Relaxed surfaces of Mn3N2 (I4/mmm)

Miller indices refer to the conventional cell with roughly a = 2.9 Å, c = 12.1 Å. A slab's termination, or an adsorbate's site, needn't be the most stable one. Unless it was free, the lattice is the bulk crystal's, which may come from another functional.

A (001) slab with H added as an adsorbate (1 H, 30 Mn and 20 N atoms, net moment 0.1 μB), relaxed in RPBE with the first 25 atoms held:
51
Lattice="2.9375 5.875 0 -5.875 2.9375 0 0 0 24.2995" pbc="T T F"
N 0 0 5.971
N -2.937 2.937 5.971
N 0 2.937 5.971
N -2.937 5.875 5.971
N 0 5.875 5.971
Mn -1.469 1.469 6.071
Mn -4.406 4.406 6.071
Mn -1.469 4.406 6.071
Mn 1.469 4.406 6.071
Mn -1.469 7.344 6.071
Mn 0 0 7.902
Mn -2.937 2.937 7.902
Mn 0 2.937 7.902
Mn -2.937 5.875 7.902
Mn 0 5.875 7.902
N 0 0 9.843
N -2.937 2.937 9.843
N 0 2.937 9.843
N -2.937 5.875 9.843
N 0 5.875 9.843
Mn -1.469 1.469 9.852
Mn -4.406 4.406 9.852
Mn -1.469 4.406 9.852
Mn 1.469 4.406 9.852
Mn -1.469 7.344 9.852
N -4.409 4.409 11.95
N -1.472 4.404 11.949
N 1.472 4.409 11.95
Mn -2.938 5.875 11.948
N -1.467 7.341 11.95
N -1.469 1.469 12.025
Mn -5.873 2.937 11.96
Mn -2.94 2.938 11.959
Mn 0.001 2.94 11.96
Mn -0.001 5.873 11.96
Mn -1.471 1.47 13.943
Mn -4.421 4.419 13.88
Mn -1.481 4.391 13.88
Mn 1.482 4.421 13.88
Mn -1.454 7.331 13.88
Mn -2.988 3.001 15.67
Mn 0.065 2.984 15.668
Mn -0.059 5.82 15.669
Mn -2.935 5.876 15.699
Mn -2.886 8.752 15.667
N -4.413 4.42 15.814
N -1.481 4.396 15.814
N 1.484 4.414 15.814
N -1.458 7.33 15.813
N -1.458 1.462 15.98
H -1.487 1.478 17.007

A (001) slab with Cl added as an adsorbate (1 Cl, 30 Mn and 20 N atoms), relaxed in RPBE with the first 25 atoms held:
51
Lattice="2.9375 5.875 0 -5.875 2.9375 0 0 0 24.2995" pbc="T T F"
N 0 0 5.971
N -2.937 2.937 5.971
N 0 2.937 5.971
N -2.937 5.875 5.971
N 0 5.875 5.971
Mn -1.469 1.469 6.071
Mn -4.406 4.406 6.071
Mn -1.469 4.406 6.071
Mn 1.469 4.406 6.071
Mn -1.469 7.344 6.071
Mn 0 0 7.902
Mn -2.937 2.937 7.902
Mn 0 2.937 7.902
Mn -2.937 5.875 7.902
Mn 0 5.875 7.902
N 0 0 9.843
N -2.937 2.937 9.843
N 0 2.937 9.843
N -2.937 5.875 9.843
N 0 5.875 9.843
Mn -1.469 1.469 9.852
Mn -4.406 4.406 9.852
Mn -1.469 4.406 9.852
Mn 1.469 4.406 9.852
Mn -1.469 7.344 9.852
Mn 0 0 11.922
Mn -2.938 2.937 11.939
Mn 0 2.937 11.939
Mn -2.938 5.876 11.939
Mn 0.001 5.875 11.939
N -1.467 1.467 11.957
N -4.408 4.405 11.957
N -1.469 4.406 11.962
N 1.471 4.408 11.957
N -1.47 7.346 11.957
Mn -1.444 1.445 13.905
Mn -4.43 4.382 13.905
Mn -1.469 4.406 13.907
Mn 1.492 4.431 13.905
Mn -1.493 7.367 13.905
N -1.491 1.486 15.815
Mn -2.941 2.936 15.777
Mn 0.002 2.934 15.777
N -4.388 4.429 15.815
N -1.469 4.406 15.832
N 1.451 4.384 15.815
Mn -2.939 5.879 15.777
Mn 0.004 5.877 15.777
N -1.446 7.326 15.815
Mn 0 0 16.148
Cl 0 0 18.408

A (001) slab (30 Mn and 20 N atoms), relaxed in RPBE with the first 25 atoms held:
50
Lattice="2.9375 5.875 0 -5.875 2.9375 0 0 0 24.2995" pbc="T T F"
N 0 0 5.971
N -2.937 2.937 5.971
N 0 2.937 5.971
N -2.937 5.875 5.971
N 0 5.875 5.971
Mn -1.469 1.469 6.071
Mn -4.406 4.406 6.071
Mn -1.469 4.406 6.071
Mn 1.469 4.406 6.071
Mn -1.469 7.344 6.071
Mn 0 0 7.902
Mn -2.937 2.937 7.902
Mn 0 2.937 7.902
Mn -2.937 5.875 7.902
Mn 0 5.875 7.902
N 0 0 9.843
N -2.937 2.937 9.843
N 0 2.937 9.843
N -2.937 5.875 9.843
N 0 5.875 9.843
Mn -1.469 1.469 9.852
Mn -4.406 4.406 9.852
Mn -1.469 4.406 9.852
Mn 1.469 4.406 9.852
Mn -1.469 7.344 9.852
Mn 0 0 11.948
Mn -2.937 2.937 11.948
Mn 0 2.938 11.948
Mn -2.938 5.875 11.948
Mn 0 5.875 11.948
N -1.469 1.469 11.96
N -4.406 4.406 11.96
N -1.469 4.406 11.96
N 1.469 4.406 11.96
N -1.469 7.344 11.96
Mn -1.47 1.468 13.901
Mn -4.407 4.408 13.901
Mn -1.469 4.406 13.901
Mn 1.47 4.405 13.901
Mn -1.467 7.345 13.901
Mn 0 0 15.729
Mn -2.937 2.938 15.732
Mn 0 2.938 15.732
Mn -2.937 5.875 15.732
Mn 0 5.875 15.732
N -1.468 1.468 15.832
N -4.407 4.405 15.832
N -1.469 4.406 15.832
N 1.47 4.407 15.832
N -1.47 7.345 15.832

A (001) slab with OH added as an adsorbate (1 H, 24 Mn, 16 N and 1 O atoms, net moment 0.2 μB), relaxed in RPBE with the first 28 atoms held:
42
Lattice="5.875 0 0 0 5.875 0 0 0 24.2995" pbc="T T F"
N 0 0 5.971
N 2.937 0 5.971
N 0 2.937 5.971
N 2.937 2.937 5.971
Mn 1.469 1.469 6.071
Mn 4.406 1.469 6.071
Mn 1.469 4.406 6.071
Mn 4.406 4.406 6.071
Mn 0 0 7.902
Mn 2.937 0 7.902
Mn 0 2.937 7.902
Mn 2.937 2.937 7.902
N 0 0 9.843
N 2.937 0 9.843
N 0 2.937 9.843
N 2.937 2.937 9.843
Mn 1.469 1.469 9.852
Mn 4.406 1.469 9.852
Mn 1.469 4.406 9.852
Mn 4.406 4.406 9.852
Mn 0 0 11.947
Mn 2.937 0 11.947
Mn 0 2.937 11.947
Mn 2.937 2.937 11.947
N 1.469 1.469 11.957
N 4.406 1.469 11.957
N 1.469 4.406 11.957
N 4.406 4.406 11.957
Mn 1.45 1.446 13.906
Mn 4.425 1.446 13.906
Mn 1.448 4.427 13.901
Mn 4.427 4.427 13.901
Mn 0 2.942 15.724
N 1.479 1.485 15.823
N 4.396 1.485 15.823
Mn 2.937 2.939 15.775
N 1.483 4.39 15.812
N 4.392 4.39 15.812
Mn 2.937 5.873 15.753
Mn 0 0.003 16.159
O 0 5.798 18.025
H 0 0.779 18.484

A (001) slab with C added as an adsorbate (1 C, 24 Mn and 16 N atoms, net moment 1.6 μB), relaxed in RPBE with the first 28 atoms held:
41
Lattice="5.875 0 0 0 5.875 0 0 0 24.2995" pbc="T T F"
N 0 0 5.971
N 2.937 0 5.971
N 0 2.937 5.971
N 2.937 2.937 5.971
Mn 1.469 1.469 6.071
Mn 4.406 1.469 6.071
Mn 1.469 4.406 6.071
Mn 4.406 4.406 6.071
Mn 0 0 7.902
Mn 2.937 0 7.902
Mn 0 2.937 7.902
Mn 2.937 2.937 7.902
N 0 0 9.843
N 2.937 0 9.843
N 0 2.937 9.843
N 2.937 2.937 9.843
Mn 1.469 1.469 9.852
Mn 4.406 1.469 9.852
Mn 1.469 4.406 9.852
Mn 4.406 4.406 9.852
Mn 0 0 11.947
Mn 2.937 0 11.947
Mn 0 2.937 11.947
Mn 2.937 2.937 11.947
N 1.469 1.469 11.957
N 4.406 1.469 11.957
N 1.469 4.406 11.957
N 4.406 4.406 11.957
Mn 1.469 1.432 13.904
Mn 4.406 1.453 13.905
Mn 1.469 4.436 13.879
Mn 4.406 4.399 13.882
Mn 2.98 2.984 15.707
Mn 5.833 2.984 15.707
N 4.406 1.467 15.827
N 1.469 4.346 15.76
N 4.406 4.416 15.817
Mn 2.971 5.833 15.875
Mn 5.841 5.833 15.875
N 1.469 1.64 16.067
C 1.469 0.709 16.999

A (001) slab with N added as an adsorbate (30 Mn and 21 N atoms, net moment 1.7 μB), relaxed in RPBE with the first 25 atoms held:
51
Lattice="2.9375 5.875 0 -5.875 2.9375 0 0 0 24.2995" pbc="T T F"
N 0 0 5.971
N -2.937 2.937 5.971
N 0 2.937 5.971
N -2.937 5.875 5.971
N 0 5.875 5.971
Mn -1.469 1.469 6.071
Mn -4.406 4.406 6.071
Mn -1.469 4.406 6.071
Mn 1.469 4.406 6.071
Mn -1.469 7.344 6.071
Mn 0 0 7.902
Mn -2.937 2.937 7.902
Mn 0 2.937 7.902
Mn -2.937 5.875 7.902
Mn 0 5.875 7.902
N 0 0 9.843
N -2.937 2.937 9.843
N 0 2.937 9.843
N -2.937 5.875 9.843
N 0 5.875 9.843
Mn -1.469 1.469 9.852
Mn -4.406 4.406 9.852
Mn -1.469 4.406 9.852
Mn 1.469 4.406 9.852
Mn -1.469 7.344 9.852
N -1.468 4.402 11.94
N 1.472 4.408 11.942
Mn 0.004 5.874 11.941
Mn -2.936 8.81 11.94
N -1.469 1.466 12.002
Mn -2.942 2.936 11.954
Mn 0.001 2.937 11.954
N -4.412 4.409 11.957
Mn -2.938 5.871 11.953
N -1.467 7.341 11.965
Mn -1.475 1.477 13.945
Mn -4.485 4.387 13.895
Mn -1.479 4.395 13.869
Mn 1.503 4.465 13.869
Mn -1.408 7.324 13.911
Mn -2.992 3.023 15.677
Mn 0.058 2.97 15.65
Mn -2.93 5.829 15.704
N 1.514 4.287 15.775
N -4.466 4.385 15.823
N -1.477 4.413 15.782
Mn -0.011 5.757 15.831
N -1.414 7.284 15.839
Mn -2.911 8.645 15.87
N -1.48 1.804 15.968
N -1.47 0.759 16.787

A (001) slab with N added as an adsorbate (30 Mn and 21 N atoms, net moment 3.6 μB), relaxed in RPBE with the first 25 atoms held:
51
Lattice="2.9375 5.875 0 -5.875 2.9375 0 0 0 24.2995" pbc="T T F"
N 0 0 5.971
N -2.937 2.937 5.971
N 0 2.937 5.971
N -2.937 5.875 5.971
N 0 5.875 5.971
Mn -1.469 1.469 6.071
Mn -4.406 4.406 6.071
Mn -1.469 4.406 6.071
Mn 1.469 4.406 6.071
Mn -1.469 7.344 6.071
Mn 0 0 7.902
Mn -2.937 2.937 7.902
Mn 0 2.937 7.902
Mn -2.937 5.875 7.902
Mn 0 5.875 7.902
N 0 0 9.843
N -2.937 2.937 9.843
N 0 2.937 9.843
N -2.937 5.875 9.843
N 0 5.875 9.843
Mn -1.469 1.469 9.852
Mn -4.406 4.406 9.852
Mn -1.469 4.406 9.852
Mn 1.469 4.406 9.852
Mn -1.469 7.344 9.852
Mn 0 0 11.919
Mn -2.936 2.936 11.94
Mn 0.001 2.939 11.94
Mn -2.939 5.874 11.94
Mn -0.001 5.876 11.94
N -1.469 1.47 11.956
N -4.405 4.406 11.956
N -1.469 4.406 11.968
N 1.468 4.406 11.956
N -1.469 7.343 11.956
Mn -1.468 1.474 13.897
Mn -4.401 4.406 13.897
Mn -1.469 4.406 13.92
Mn 1.464 4.407 13.897
Mn -1.469 7.339 13.897
N -1.432 1.448 15.813
Mn -2.979 2.943 15.772
Mn -0.006 2.896 15.772
N -4.427 4.37 15.813
N 1.49 4.443 15.813
Mn -2.932 5.916 15.772
Mn 0.041 5.869 15.772
N -1.505 7.365 15.813
N -1.469 4.406 15.854
Mn 0 0 16.374
N 0 0 17.894

A (001) slab with S added as an adsorbate (30 Mn, 20 N and 1 S atoms, net moment 0.2 μB), relaxed in RPBE with the first 25 atoms held:
51
Lattice="2.9375 5.875 0 -5.875 2.9375 0 0 0 24.2995" pbc="T T F"
N 0 0 5.971
N -2.937 2.937 5.971
N 0 2.937 5.971
N -2.937 5.875 5.971
N 0 5.875 5.971
Mn -1.469 1.469 6.071
Mn -4.406 4.406 6.071
Mn -1.469 4.406 6.071
Mn 1.469 4.406 6.071
Mn -1.469 7.344 6.071
Mn 0 0 7.902
Mn -2.937 2.937 7.902
Mn 0 2.937 7.902
Mn -2.937 5.875 7.902
Mn 0 5.875 7.902
N 0 0 9.843
N -2.937 2.937 9.843
N 0 2.937 9.843
N -2.937 5.875 9.843
N 0 5.875 9.843
Mn -1.469 1.469 9.852
Mn -4.406 4.406 9.852
Mn -1.469 4.406 9.852
Mn 1.469 4.406 9.852
Mn -1.469 7.344 9.852
Mn -2.936 2.936 11.936
N -1.471 4.408 11.934
Mn -2.935 5.878 11.933
N -1.466 1.468 11.958
Mn -0.001 2.937 11.951
N -4.402 4.406 12.006
N 1.468 4.404 11.952
Mn 0.002 5.877 11.951
Mn 2.938 5.874 11.955
N -1.466 7.347 11.962
Mn -1.467 1.485 13.897
Mn 1.477 4.338 13.886
Mn -4.367 4.404 13.93
Mn -1.539 4.429 13.865
Mn -1.466 7.384 13.909
Mn -0.037 2.979 15.68
Mn 2.872 5.844 15.703
Mn 0.01 5.872 15.69
N -1.468 1.45 15.822
Mn -2.88 2.887 15.842
N -1.414 4.423 15.762
N 1.459 4.402 15.807
Mn -2.856 5.923 15.843
N -1.439 7.357 15.835
N -4.573 4.398 15.906
S -3.889 4.413 17.543

A (001) slab with S added as an adsorbate (30 Mn, 20 N and 1 S atoms, net moment 0.1 μB), relaxed in RPBE with the first 25 atoms held:
51
Lattice="2.9375 5.875 0 -5.875 2.9375 0 0 0 24.2995" pbc="T T F"
N 0 0 5.971
N -2.937 2.937 5.971
N 0 2.937 5.971
N -2.937 5.875 5.971
N 0 5.875 5.971
Mn -1.469 1.469 6.071
Mn -4.406 4.406 6.071
Mn -1.469 4.406 6.071
Mn 1.469 4.406 6.071
Mn -1.469 7.344 6.071
Mn 0 0 7.902
Mn -2.937 2.937 7.902
Mn 0 2.937 7.902
Mn -2.937 5.875 7.902
Mn 0 5.875 7.902
N 0 0 9.843
N -2.937 2.937 9.843
N 0 2.937 9.843
N -2.937 5.875 9.843
N 0 5.875 9.843
Mn -1.469 1.469 9.852
Mn -4.406 4.406 9.852
Mn -1.469 4.406 9.852
Mn 1.469 4.406 9.852
Mn -1.469 7.344 9.852
Mn -2.936 2.935 11.938
Mn -0.002 2.94 11.938
Mn -2.935 5.877 11.938
Mn 0 5.875 11.946
Mn 2.935 5.873 11.938
N -1.467 1.467 11.958
N -4.406 4.406 11.977
N -1.471 4.408 11.958
N 1.467 4.404 11.958
N -1.467 7.346 11.958
Mn -1.443 1.471 13.899
Mn -4.406 4.406 13.885
Mn -1.495 4.404 13.899
Mn 1.471 4.38 13.899
Mn -1.471 7.37 13.899
Mn 0 5.875 15.714
N -1.478 1.458 15.825
Mn -2.905 2.894 15.793
Mn -0.033 2.981 15.793
N -4.406 4.406 15.846
N -1.46 4.417 15.825
N 1.458 4.415 15.825
Mn 2.894 5.842 15.793
Mn -2.894 5.908 15.793
N -1.458 7.335 15.825
S -4.406 4.406 17.607

A (107) slab (42 Mn and 28 N atoms), relaxed in r2SCAN:
70
Lattice="2.9623 0 0 0 23.9854 0 0 0 29.5326" pbc="T T F"
N 1.481 0.361 7.609
Mn 0 23.275 8.019
Mn 1.481 1.778 8.803
N 1.481 21.952 8.769
Mn 0 20.799 9.466
Mn 0 4.016 9.914
N 1.481 19.551 10.166
Mn 1.481 23.102 10.333
N 0 7.413 10.436
N 1.481 2.717 10.5
Mn 1.481 6.378 10.9
Mn 0 18.304 10.914
Mn 0 1.447 11.293
N 0 5.045 11.638
N 1.481 17.031 11.635
Mn 0 8.665 11.786
Mn 1.481 20.549 11.823
N 1.481 0.17 11.966
Mn 1.481 3.767 12.341
Mn 0 15.803 12.363
Mn 1.481 10.875 12.817
Mn 0 22.878 12.765
N 0 2.496 13.103
N 1.481 14.541 13.068
Mn 0 6.019 13.328
Mn 1.481 18.043 13.288
N 0 9.621 13.471
N 1.481 21.565 13.473
Mn 0 13.287 13.736
Mn 1.481 1.201 13.793
Mn 1.481 8.296 14.275
Mn 0 20.339 14.252
N 1.481 12.043 14.471
N 0 23.933 14.572
Mn 1.481 15.51 14.744
Mn 0 3.48 14.779
N 1.481 19.042 14.951
N 0 6.947 15.053
Mn 0 10.693 15.249
Mn 1.481 22.636 15.271
Mn 0 17.788 15.729
Mn 1.481 5.702 15.788
N 1.481 9.368 16.053
N 0 21.41 16.05
Mn 0 0.946 16.235
Mn 1.481 12.971 16.196
N 1.481 16.494 16.42
N 0 4.448 16.455
Mn 0 8.115 16.707
Mn 1.481 20.097 16.758
Mn 1.481 3.186 17.16
Mn 0 15.223 17.182
N 0 18.82 17.557
Mn 1.481 10.325 17.738
Mn 0 22.425 17.7
N 0 1.958 17.888
N 1.481 13.946 17.885
Mn 1.481 17.543 18.23
Mn 1.481 0.685 18.61
Mn 0 12.612 18.624
N 0 16.273 19.023
N 1.481 11.577 19.087
Mn 0 19.873 19.19
N 0 23.423 19.358
Mn 1.481 14.974 19.609
Mn 1.481 22.176 20.058
Mn 0 17.213 20.72
N 0 21.022 20.754
Mn 1.481 19.699 21.504
N 0 18.629 21.916

A (105) slab (36 Mn and 24 N atoms), relaxed in r2SCAN:
60
Lattice="2.9623 0 0 0 19.0972 0 0 0 28.4977" pbc="T T F"
N 1.481 1.151 7.627
Mn 0 0.161 8.202
Mn 1.481 2.717 8.614
N 1.481 18.063 9.145
N 0 8.536 9.348
Mn 0 5.077 9.36
Mn 1.481 7.574 9.949
Mn 0 17.032 10
N 1.481 3.89 10.155
Mn 1.481 0.323 10.534
Mn 0 10.001 10.463
N 0 6.369 10.881
N 1.481 15.912 10.901
Mn 0 2.762 11.138
Mn 1.481 12.31 11.189
Mn 0 14.786 11.745
Mn 1.481 5.212 11.793
N 1.481 1.595 11.998
N 0 11.148 12.032
Mn 0 7.591 12.399
Mn 1.481 17.13 12.406
N 1.481 13.693 12.665
N 0 4.075 12.77
Mn 0 0.467 12.985
Mn 1.481 10.018 12.999
Mn 1.481 2.897 13.64
Mn 0 12.472 13.641
N 0 8.846 13.865
N 1.481 18.378 13.892
Mn 1.481 14.877 14.224
Mn 0 5.295 14.27
N 0 1.795 14.601
N 1.481 11.326 14.63
Mn 1.481 7.7 14.854
Mn 0 17.276 14.853
Mn 1.481 0.608 15.508
Mn 0 10.155 15.497
N 1.481 16.097 15.723
N 0 6.479 15.831
Mn 0 3.042 16.088
Mn 1.481 12.582 16.096
N 1.481 9.025 16.464
N 0 18.578 16.494
Mn 0 14.962 16.701
Mn 1.481 5.386 16.75
Mn 0 7.862 17.306
Mn 1.481 17.411 17.355
N 0 4.259 17.594
N 1.481 13.805 17.613
Mn 0 0.752 17.96
Mn 1.481 10.173 18.032
N 0 16.284 18.339
Mn 1.481 3.138 18.494
Mn 0 12.6 18.545
N 1.481 11.638 19.146
Mn 1.481 15.097 19.134
N 0 2.106 19.35
Mn 0 17.457 19.88
Mn 1.481 0.911 20.293
N 0 19.019 20.872

A (001) slab with N added as an adsorbate (24 Mn and 17 N atoms, net moment 1 μB), relaxed in RPBE with the first 28 atoms held:
41
Lattice="5.875 0 0 0 5.875 0 0 0 24.2995" pbc="T T F"
N 0 0 5.971
N 2.937 0 5.971
N 0 2.937 5.971
N 2.937 2.937 5.971
Mn 1.469 1.469 6.071
Mn 4.406 1.469 6.071
Mn 1.469 4.406 6.071
Mn 4.406 4.406 6.071
Mn 0 0 7.902
Mn 2.937 0 7.902
Mn 0 2.937 7.902
Mn 2.937 2.937 7.902
N 0 0 9.843
N 2.937 0 9.843
N 0 2.937 9.843
N 2.937 2.937 9.843
Mn 1.469 1.469 9.852
Mn 4.406 1.469 9.852
Mn 1.469 4.406 9.852
Mn 4.406 4.406 9.852
Mn 0 0 11.947
Mn 2.937 0 11.947
Mn 0 2.937 11.947
Mn 2.937 2.937 11.947
N 1.469 1.469 11.957
N 4.406 1.469 11.957
N 1.469 4.406 11.957
N 4.406 4.406 11.957
Mn 1.469 1.444 13.876
Mn 4.406 1.463 13.877
Mn 1.469 4.437 13.906
Mn 4.406 4.423 13.916
Mn 2.986 2.9 15.664
Mn 5.827 2.9 15.664
N 1.469 1.534 15.766
N 4.406 1.476 15.807
N 4.406 4.427 15.845
Mn 2.944 0.082 15.863
Mn 5.868 0.082 15.863
N 1.469 4.158 15.925
N 1.469 5.099 16.868

A (001) slab with N added as an adsorbate (24 Mn and 17 N atoms, net moment 3.3 μB), relaxed in RPBE with the first 28 atoms held:
41
Lattice="5.875 0 0 0 5.875 0 0 0 24.2995" pbc="T T F"
N 0 0 5.971
N 2.937 0 5.971
N 0 2.937 5.971
N 2.937 2.937 5.971
Mn 1.469 1.469 6.071
Mn 4.406 1.469 6.071
Mn 1.469 4.406 6.071
Mn 4.406 4.406 6.071
Mn 0 0 7.902
Mn 2.937 0 7.902
Mn 0 2.937 7.902
Mn 2.937 2.937 7.902
N 0 0 9.843
N 2.937 0 9.843
N 0 2.937 9.843
N 2.937 2.937 9.843
Mn 1.469 1.469 9.852
Mn 4.406 1.469 9.852
Mn 1.469 4.406 9.852
Mn 4.406 4.406 9.852
Mn 0 0 11.947
Mn 2.937 0 11.947
Mn 0 2.937 11.947
Mn 2.937 2.937 11.947
N 1.469 1.469 11.957
N 4.406 1.469 11.957
N 1.469 4.406 11.957
N 4.406 4.406 11.957
Mn 1.461 1.461 13.9
Mn 4.414 1.461 13.9
Mn 1.461 4.414 13.9
Mn 4.414 4.414 13.9
Mn 2.937 0 15.762
N 1.442 1.442 15.815
N 4.433 1.442 15.815
Mn 0 2.937 15.762
Mn 2.937 2.937 15.789
N 1.442 4.433 15.815
N 4.433 4.433 15.815
Mn 0 0 16.358
N 0 0 17.88

A (001) slab with O added as an adsorbate (30 Mn, 20 N and 1 O atoms, net moment 1.3 μB), relaxed in RPBE with the first 25 atoms held:
51
Lattice="2.9375 5.875 0 -5.875 2.9375 0 0 0 24.2995" pbc="T T F"
N 0 0 5.971
N -2.937 2.937 5.971
N 0 2.937 5.971
N -2.937 5.875 5.971
N 0 5.875 5.971
Mn -1.469 1.469 6.071
Mn -4.406 4.406 6.071
Mn -1.469 4.406 6.071
Mn 1.469 4.406 6.071
Mn -1.469 7.344 6.071
Mn 0 0 7.902
Mn -2.937 2.937 7.902
Mn 0 2.937 7.902
Mn -2.937 5.875 7.902
Mn 0 5.875 7.902
N 0 0 9.843
N -2.937 2.937 9.843
N 0 2.937 9.843
N -2.937 5.875 9.843
N 0 5.875 9.843
Mn -1.469 1.469 9.852
Mn -4.406 4.406 9.852
Mn -1.469 4.406 9.852
Mn 1.469 4.406 9.852
Mn -1.469 7.344 9.852
Mn 0 0 11.918
Mn -2.937 2.937 11.942
Mn 0.001 2.938 11.942
Mn -2.938 5.874 11.942
Mn -0.001 5.876 11.942
N -1.467 1.469 11.959
N -4.406 4.404 11.959
N -1.469 4.406 11.968
N 1.468 4.408 11.959
N -1.471 7.343 11.959
Mn -1.469 1.467 13.904
Mn -4.408 4.407 13.904
Mn -1.469 4.406 13.912
Mn 1.47 4.406 13.904
Mn -1.468 7.345 13.904
N -1.454 1.445 15.818
Mn -2.936 2.928 15.769
Mn 0.01 2.939 15.769
N -4.43 4.391 15.818
N -1.469 4.406 15.845
N 1.493 4.421 15.818
Mn -2.947 5.874 15.769
Mn -0.001 5.885 15.769
N -1.484 7.368 15.818
Mn 0 0 16.279
O 0 0 17.905
